Relaxed point defects in SrY2Te4 (P2/m)

Each is one defect in a periodic cell, named by the atoms that it adds and removes. Nearby atoms may have rearranged, and its site needn't be the most stable one. Unless it was free, the lattice is the bulk crystal's, which may come from another functional.

Sr in place of one Te atom (Sr9Te31Y16, charge +4), loosely relaxed in r2SCAN+rVV10:
56
Lattice="-5.1056 8.8713 -7.6072 -5.1056 -8.8713 -7.6072 -15.0723 0 0.014" pbc="T T T"
Te -16.343 -2.2 -13.275
Te -20.152 0.019 -13.211
Te -8.906 -2.156 -13.053
Te -8.886 2.214 -13.072
Te -12.569 0.046 -13.017
Y -11.626 -2.48 -11.683
Y -22.462 0.052 -11.571
Y -18.82 -2.21 -11.452
Y -15.196 0.039 -11.501
Y -11.521 2.475 -11.541
Y -22.688 -4.425 -11.375
Y -18.912 2.271 -11.404
Y -7.658 4.462 -11.321
Te -13.956 -2.212 -9.75
Te -17.594 -4.409 -9.701
Te -10.226 -4.341 -9.678
Te -17.595 0.029 -9.711
Te -13.964 2.277 -9.731
Te -17.652 4.483 -9.665
Te -21.433 -2.136 -9.627
Te -21.52 2.167 -9.6
Te -10.189 4.409 -9.649
Te -6.452 -6.576 -9.538
Sr -20.126 -8.841 -7.584
Sr -12.858 -4.46 -7.632
Sr -19.953 -4.413 -7.591
Sr -8.888 -2.184 -7.605
Sr -19.966 0.057 -7.571
Sr -13.062 0.055 -7.571
Sr -20.097 4.434 -7.597
Sr -12.734 4.486 -7.623
Te -7.615 -4.347 -5.65
Te -11.385 2.176 -5.676
Te -7.681 4.267 -5.726
Te -11.288 -6.587 -5.645
Te -11.463 -2.159 -5.646
Te -7.589 0.019 -5.597
Te -15.205 -4.408 -5.473
Te -3.748 -2.186 -5.497
Te -3.752 2.262 -5.498
Te -15.163 4.488 -5.497
Te -15.265 0.027 -5.428
Y -10.134 4.383 -3.917
Y -10.176 -4.38 -3.817
Y -10.165 0.036 -3.822
Y -13.888 2.25 -3.765
Y -6.34 2.202 -3.822
Y -13.976 -2.19 -3.713
Y -6.282 -2.158 -3.746
Y -2.576 0.042 -3.679
Te -8.907 -2.176 -2.102
Te -12.569 0.018 -2.066
Te -8.907 2.211 -2.106
Te -5.061 0.065 -2.041
Te -1.394 -2.203 -1.908
Sr -7.523 0.025 -0.057

Sr in place of one Te atom (Sr9Te31Y16, charge +3, atomic moments summing to 0.3 μB), relaxed in r2SCAN+rVV10:
56
Lattice="-5.1056 8.8713 -7.6072 -5.1056 -8.8713 -7.6072 -15.0723 0 0.014" pbc="T T T"
Sr -25.22 0.011 -15.181
Te -16.363 -2.196 -13.284
Te -16.429 2.27 -13.252
Te -8.867 -2.196 -13.091
Te -20.246 0.008 -13.149
Te -12.62 0.032 -13.095
Te -8.883 2.216 -13.092
Y -11.499 -2.303 -11.506
Y -18.851 -2.206 -11.459
Y -22.616 0.031 -11.458
Y -15.191 0.034 -11.511
Y -11.509 2.376 -11.523
Y -22.686 -4.436 -11.367
Y -18.953 2.251 -11.402
Y -7.67 4.449 -11.32
Te -17.603 -4.418 -9.717
Te -13.988 -2.198 -9.721
Te -17.603 0.024 -9.722
Te -13.99 2.277 -9.735
Te -10.206 4.404 -9.667
Te -17.666 4.479 -9.684
Te -10.185 -4.41 -9.633
Te -21.411 -2.167 -9.611
Te -6.461 2.183 -9.586
Sr -8.923 -2.107 -7.677
Sr -19.968 -4.431 -7.595
Sr -12.853 -4.448 -7.632
Sr -19.973 0.052 -7.574
Sr -12.913 0.066 -7.633
Sr -20.11 4.444 -7.584
Sr -12.736 4.48 -7.635
Te -11.349 2.205 -5.674
Te -7.613 -4.355 -5.648
Te -11.451 -2.166 -5.639
Te -7.585 0.035 -5.592
Te -7.593 4.401 -5.597
Te -15.217 -4.418 -5.481
Te -3.745 -2.199 -5.511
Te -15.224 0.021 -5.49
Te -3.746 2.256 -5.508
Te -15.165 4.475 -5.508
Y -10.107 4.427 -3.908
Y -10.173 -4.395 -3.837
Y -6.291 -2.169 -3.765
Y -10.157 0.046 -3.829
Y -13.87 2.241 -3.796
Y -6.326 2.227 -3.807
Y -13.972 -2.192 -3.743
Y -2.562 0.032 -3.711
Te -8.916 -2.183 -2.111
Te -12.572 0.012 -2.082
Te -8.909 2.221 -2.106
Te -5.065 0.046 -2.046
Te -1.319 2.263 -1.957
Te -1.385 -2.202 -1.931
Sr -7.583 0.023 -0.041

Y in place of one Te atom (Sr8Te31Y17, charge +1), loosely relaxed in r2SCAN+rVV10:
56
Lattice="-5.1056 8.8713 -7.6072 -5.1056 -8.8713 -7.6072 -15.0723 0 0.014" pbc="T T T"
Te -8.941 -2.272 -13.217
Te -16.454 -2.233 -13.219
Te -20.213 -0.002 -13.198
Te -16.45 2.226 -13.22
Te -8.942 2.272 -13.219
Te -12.676 -0.005 -13.12
Y -22.738 0.001 -11.695
Y -15.198 -0.004 -11.484
Y -7.687 -4.401 -11.356
Y -18.995 -2.201 -11.415
Y -11.451 -2.225 -11.414
Y -18.991 2.199 -11.417
Y -11.449 2.216 -11.413
Y -7.68 4.404 -11.363
Te -17.696 -4.433 -9.711
Te -14.03 -2.242 -9.698
Te -17.647 -0.002 -9.721
Te -14.027 2.231 -9.699
Te -17.693 4.433 -9.71
Te -10.171 -4.376 -9.611
Te -6.641 -2.044 -9.556
Te -6.615 2.056 -9.565
Te -10.159 4.356 -9.604
Y -8.758 0.043 -8.434
Sr -12.816 -0.006 -7.688
Sr -12.752 -4.453 -7.628
Sr -20.191 -4.402 -7.625
Sr -20.189 4.405 -7.623
Sr -12.755 4.443 -7.625
Sr -19.894 0.001 -7.511
Te -11.304 -2.182 -5.706
Te -11.301 2.17 -5.709
Te -15.203 -0.001 -5.555
Te -7.548 -0.011 -5.589
Te -15.202 -4.468 -5.506
Te -7.603 -4.452 -5.536
Te -3.763 -2.268 -5.533
Te -3.76 2.267 -5.535
Te -7.605 4.447 -5.542
Te -15.207 4.465 -5.5
Y -10.134 -4.418 -3.862
Y -10.135 4.408 -3.866
Y -6.292 -2.295 -3.769
Y -13.899 -2.223 -3.826
Y -10.155 -0.008 -3.846
Y -2.558 0.002 -3.771
Y -13.899 2.22 -3.825
Y -6.297 2.281 -3.779
Te -8.902 -2.2 -2.088
Te -12.586 -0.002 -2.115
Te -5.061 -0.002 -2.096
Te -8.903 2.19 -2.094
Te -16.415 -2.229 -2.008
Te -16.417 2.23 -2.006
Sr -7.536 -0.003 -0.05
Sr -15.07 0 -0.011

Y in place of one Te atom (Sr8Te31Y17, charge +3), loosely relaxed in r2SCAN+rVV10:
56
Lattice="-5.1056 8.8713 -7.6072 -5.1056 -8.8713 -7.6072 -15.0723 0 0.014" pbc="T T T"
Sr -25.222 -0.01 -15.178
Te -16.388 -2.196 -13.26
Te -16.45 2.256 -13.245
Te -8.866 -2.203 -13.066
Te -20.309 -0.015 -13.07
Te -12.616 -0.004 -13.064
Te -8.896 2.207 -13.099
Y -15.2 0.027 -11.491
Y -11.524 2.354 -11.543
Y -22.689 -4.443 -11.357
Y -18.871 -2.196 -11.418
Y -7.662 0.032 -11.369
Y -18.983 2.239 -11.397
Y -11.41 -2.211 -11.33
Y -7.68 4.453 -11.346
Te -17.602 -4.433 -9.719
Te -14.014 -2.178 -9.675
Te -17.62 0.031 -9.704
Te -13.996 2.287 -9.744
Te -10.235 4.423 -9.717
Te -17.689 4.495 -9.7
Te -6.48 2.219 -9.573
Te -10.11 -4.42 -9.504
Te -6.439 -2.183 -9.518
Sr -12.709 0.087 -7.717
Sr -19.951 -4.459 -7.614
Sr -12.854 -4.451 -7.637
Y -8.9 -2.22 -7.628
Sr -19.993 0.075 -7.59
Sr -20.135 4.48 -7.576
Sr -12.734 4.489 -7.635
Te -7.658 -4.34 -5.731
Te -11.351 -2.182 -5.716
Te -7.66 -0.017 -5.715
Te -11.318 2.242 -5.661
Te -3.749 -2.196 -5.556
Te -15.154 0.024 -5.569
Te -15.219 -4.428 -5.504
Te -3.761 2.273 -5.518
Te -15.169 4.495 -5.488
Te -7.522 4.472 -5.477
Y -10.083 4.461 -3.882
Y -10.203 -4.411 -3.828
Y -13.966 -2.189 -3.802
Y -6.298 -2.158 -3.816
Y -17.604 0.032 -3.764
Y -10.165 0.052 -3.839
Y -13.856 2.236 -3.823
Y -6.318 2.238 -3.802
Te -8.908 -2.185 -2.147
Te -12.575 -0.009 -2.109
Te -5.069 0.023 -2.092
Te -8.89 2.205 -2.117
Te -1.368 -2.19 -1.987
Te -16.377 2.234 -1.969
Sr -7.616 0.009 -0.02

Y in place of one Te atom (Sr8Te31Y17, charge +5), loosely relaxed in r2SCAN+rVV10:
56
Lattice="-5.1056 8.8713 -7.6072 -5.1056 -8.8713 -7.6072 -15.0723 0 0.014" pbc="T T T"
Sr -25.176 0.025 -15.167
Te -16.385 -2.196 -13.302
Te -20.194 0.006 -13.164
Te -8.89 -2.147 -12.984
Te -12.558 0.042 -13.029
Te -8.875 2.218 -13.03
Y -11.612 -2.446 -11.64
Y -15.203 0.031 -11.544
Y -22.485 0.075 -11.486
Y -11.509 2.437 -11.529
Y -18.822 -2.201 -11.438
Y -18.927 2.272 -11.406
Y -7.613 -4.419 -11.318
Y -7.656 4.473 -11.275
Te -13.983 -2.216 -9.773
Te -13.978 2.276 -9.77
Te -17.57 -4.408 -9.731
Te -17.584 0.033 -9.726
Te -10.232 4.413 -9.655
Te -17.648 4.511 -9.701
Te -6.424 2.197 -9.566
Te -6.421 -6.581 -9.507
Te -10.177 -4.221 -9.537
Te -6.463 -2.125 -9.487
Sr -12.917 -4.476 -7.657
Sr -19.855 -4.425 -7.583
Sr -19.907 0.077 -7.56
Sr -13.061 0.054 -7.616
Sr -20.037 4.47 -7.574
Sr -12.805 4.49 -7.635
Y -8.784 -2.359 -7.452
Te -11.36 -2.174 -5.774
Te -11.32 -6.6 -5.678
Te -7.607 -4.401 -5.708
Te -7.643 -0.06 -5.73
Te -11.394 2.181 -5.721
Te -7.632 4.286 -5.713
Te -15.225 -4.398 -5.469
Te -3.734 -2.18 -5.476
Te -15.267 0.033 -5.451
Te -3.751 2.288 -5.454
Te -15.196 4.518 -5.459
Y -10.133 4.395 -3.976
Y -10.192 0.036 -3.869
Y -6.357 2.188 -3.855
Y -10.204 -4.416 -3.843
Y -6.271 -2.162 -3.753
Y -13.888 2.254 -3.786
Y -13.988 -2.179 -3.744
Y -2.564 0.055 -3.654
Te -8.922 -2.188 -2.173
Te -8.911 2.205 -2.174
Te -12.562 0.008 -2.102
Te -5.106 0.08 -2.063
Te -1.363 -2.185 -1.899
Sr -7.6 0.016 -0.078

Y in place of one Te atom (Sr8Te31Y17, charge +2, atomic moments summing to 0.6 μB), loosely relaxed in r2SCAN+rVV10:
56
Lattice="-5.1056 8.8713 -7.6072 -5.1056 -8.8713 -7.6072 -15.0723 0 0.014" pbc="T T T"
Te -8.927 -2.258 -13.213
Te -16.44 -2.234 -13.23
Te -20.212 -0.002 -13.194
Te -16.435 2.227 -13.23
Te -8.928 2.257 -13.212
Te -12.674 -0.004 -13.122
Y -22.727 -0.001 -11.673
Y -15.195 -0.005 -11.492
Y -7.696 -4.404 -11.365
Y -18.965 -2.199 -11.418
Y -11.458 -2.227 -11.42
Y -18.96 2.196 -11.422
Y -11.456 2.22 -11.422
Y -7.691 4.407 -11.37
Te -17.699 -4.439 -9.709
Te -14.028 -2.238 -9.696
Te -17.637 -0.001 -9.719
Te -14.022 2.226 -9.698
Te -17.697 4.436 -9.708
Te -10.169 -4.364 -9.613
Te -6.595 2.074 -9.557
Te -10.161 4.347 -9.607
Te -6.619 -2.063 -9.545
Y -8.817 0.045 -8.439
Sr -12.81 -0.006 -7.676
Sr -12.759 -4.451 -7.623
Sr -20.183 -4.405 -7.619
Sr -20.183 4.406 -7.617
Sr -12.762 4.441 -7.621
Sr -19.909 0 -7.537
Te -11.307 -2.189 -5.696
Te -11.304 2.175 -5.7
Te -7.555 -0.01 -5.597
Te -15.208 -4.479 -5.495
Te -7.604 -4.453 -5.542
Te -3.759 -2.259 -5.532
Te -15.203 -0.002 -5.547
Te -3.756 2.258 -5.533
Te -7.605 4.447 -5.545
Te -15.211 4.475 -5.492
Y -10.135 -4.423 -3.86
Y -10.135 4.413 -3.865
Y -6.301 -2.299 -3.768
Y -13.893 -2.224 -3.83
Y -10.166 -0.007 -3.836
Y -2.556 0 -3.77
Y -13.894 2.22 -3.83
Y -6.306 2.286 -3.776
Te -8.907 -2.205 -2.093
Te -12.597 -0.001 -2.107
Te -5.063 -0.003 -2.11
Te -8.91 2.196 -2.097
Te -16.426 -2.238 -2.009
Te -16.426 2.238 -2.01
Sr -7.533 -0.002 -0.054
Sr -15.083 0 -0.018

Y in place of one Te atom (Sr8Te31Y17, charge +4, atomic moments summing to 0.3 μB), loosely relaxed in r2SCAN+rVV10:
56
Lattice="-5.1056 8.8713 -7.6072 -5.1056 -8.8713 -7.6072 -15.0723 0 0.014" pbc="T T T"
Sr -25.168 0.005 -15.167
Te -16.402 -2.193 -13.301
Te -20.28 -0.006 -13.097
Te -12.597 0.022 -13.086
Te -8.874 2.213 -13.053
Te -8.856 -2.18 -13.019
Y -11.522 2.393 -11.551
Y -11.494 -2.296 -11.466
Y -15.204 0.026 -11.542
Y -18.851 -2.202 -11.434
Y -22.627 0.054 -11.379
Y -18.962 2.252 -11.4
Y -7.61 -4.437 -11.329
Y -7.667 4.46 -11.284
Te -13.997 2.277 -9.775
Te -17.583 -4.42 -9.732
Te -14.006 -2.196 -9.732
Te -17.598 0.028 -9.725
Te -10.244 4.413 -9.685
Te -17.659 4.5 -9.712
Te -6.402 -6.613 -9.539
Te -10.15 -4.337 -9.512
Te -6.43 -2.164 -9.493
Te -6.441 2.209 -9.543
Sr -12.899 0.074 -7.666
Sr -12.91 -4.465 -7.648
Sr -19.887 -4.443 -7.589
Y -8.845 -2.264 -7.555
Sr -19.925 0.07 -7.562
Sr -20.058 4.474 -7.564
Sr -12.792 4.487 -7.647
Te -11.363 -2.179 -5.755
Te -11.349 -6.613 -5.673
Te -7.634 -4.357 -5.737
Te -7.637 -0.035 -5.725
Te -11.354 2.218 -5.707
Te -7.552 4.407 -5.581
Te -15.234 -4.418 -5.477
Te -3.735 -2.193 -5.495
Te -15.217 0.024 -5.506
Te -3.743 2.273 -5.471
Te -15.191 4.501 -5.473
Y -10.2 -4.419 -3.861
Y -10.171 0.049 -3.878
Y -10.108 4.438 -3.95
Y -13.98 -2.189 -3.769
Y -6.29 -2.163 -3.784
Y -13.868 2.244 -3.809
Y -6.328 2.221 -3.818
Y -2.549 0.036 -3.69
Te -8.928 -2.189 -2.174
Te -8.908 2.213 -2.16
Te -12.555 -0.002 -2.12
Te -5.103 0.05 -2.065
Te -1.358 -2.191 -1.923
Sr -7.65 0.012 -0.054

Sr in place of one Y atom (Sr17Te64Y31, charge -1), relaxed in r2SCAN+rVV10:
112
Lattice="15.0723 -8.8713 -0.014 -15.0723 -8.8713 0.014 4.861 -8.8713 -15.2284" pbc="T T T"
Sr 4.863 -17.742 -15.214
Sr 12.395 -17.743 -15.228
Sr -2.678 -13.312 -15.207
Sr 12.395 -13.303 -15.221
Sr 4.879 -8.872 -15.191
Te 6.134 -24.297 -13.254
Te 6.135 -11.188 -13.253
Te -1.302 -19.968 -13.197
Te 6.206 -19.952 -13.198
Te -5.044 -17.74 -13.204
Te 2.356 -17.742 -13.155
Te 9.892 -17.743 -13.165
Te -1.3 -15.517 -13.196
Te 6.206 -15.534 -13.197
Te 13.741 -15.528 -13.214
Te -5.18 -13.301 -13.153
Te 9.893 -13.314 -13.167
Te -1.332 -11.086 -13.2
Te 2.34 -8.873 -13.164
Te 2.34 -22.167 -13.149
Te 2.341 -13.318 -13.148
Y -3.885 -19.95 -11.425
Y 3.645 -19.965 -11.421
Y -0.124 -17.743 -11.417
Y 7.413 -17.743 -11.425
Y -3.885 -15.534 -11.424
Y 3.646 -15.52 -11.42
Y 11.181 -15.521 -11.43
Y -7.66 -13.327 -11.412
Y -0.123 -13.307 -11.418
Y 7.413 -13.287 -11.425
Y 14.949 -13.307 -11.432
Y -3.892 -11.094 -11.416
Y 3.64 -11.081 -11.41
Y -0.123 -8.872 -11.42
Sr 7.413 -8.871 -11.425
Y 3.639 -6.664 -11.413
Te 4.933 -22.173 -9.684
Te 8.62 -19.952 -9.654
Te -2.586 -17.742 -9.672
Te 4.934 -17.743 -9.686
Te 12.47 -17.743 -9.696
Te 8.62 -15.534 -9.653
Te 16.127 -15.518 -9.655
Te -2.587 -13.296 -9.688
Te 4.935 -13.315 -9.682
Te 12.486 -13.318 -9.703
Te 1.086 -19.957 -9.637
Te 1.086 -15.529 -9.636
Te -6.381 -15.426 -9.584
Te 8.692 -11.188 -9.598
Te 1.055 -11.097 -9.639
Te 4.798 -8.873 -9.632
Sr -5.125 -17.742 -7.645
Sr 2.432 -17.743 -7.622
Sr 9.963 -17.743 -7.636
Sr -5.074 -13.277 -7.607
Sr 2.431 -13.302 -7.628
Sr 9.999 -13.337 -7.621
Sr 17.503 -13.312 -7.644
Sr 2.369 -8.871 -7.612
Te -3.759 -15.529 -5.582
Te 3.777 -15.524 -5.589
Te 7.46 -13.306 -5.554
Te -11.296 -11.09 -5.576
Te -3.753 -11.082 -5.576
Te 3.772 -11.088 -5.588
Te 11.312 -11.083 -5.597
Te 7.457 -8.871 -5.552
Te -3.753 -6.661 -5.576
Te 3.771 -6.653 -5.589
Te -0.074 -17.743 -5.544
Te -7.611 -13.307 -5.539
Te -0.075 -13.31 -5.544
Te -7.613 -8.871 -5.538
Te -0.088 -8.871 -5.528
Te -0.076 -4.432 -5.546
Y 1.215 -15.527 -3.802
Y 8.748 -15.519 -3.819
Y -2.553 -13.317 -3.803
Y 4.983 -13.307 -3.811
Y 12.519 -13.296 -3.819
Y -6.323 -11.094 -3.803
Y 1.217 -11.094 -3.803
Y 8.75 -11.087 -3.82
Y -10.089 -8.872 -3.792
Y -2.553 -8.871 -3.804
Y 4.982 -8.87 -3.816
Y 12.519 -8.871 -3.818
Y 8.75 -6.655 -3.82
Y 1.217 -6.647 -3.804
Y 4.983 -4.436 -3.811
Y 1.215 -2.216 -3.802
Te 2.508 -17.742 -2.07
Te -5.031 -13.31 -2.063
Te 2.505 -13.308 -2.068
Te 10.04 -13.304 -2.078
Te -5.019 -8.87 -2.079
Te 2.506 -8.871 -2.069
Te 10.039 -8.871 -2.078
Te 2.505 -4.435 -2.068
Te -1.346 -15.53 -2.024
Te 6.194 -15.526 -2.034
Te -8.878 -11.089 -2.019
Te -1.354 -11.081 -2.031
Te 6.188 -11.089 -2.033
Te 13.725 -11.084 -2.04
Te -1.354 -6.66 -2.032
Te 6.189 -6.653 -2.032
Sr -0.033 -13.276 -0.001
Sr -7.476 -8.871 0.004
Sr -0.033 -4.466 -0.001
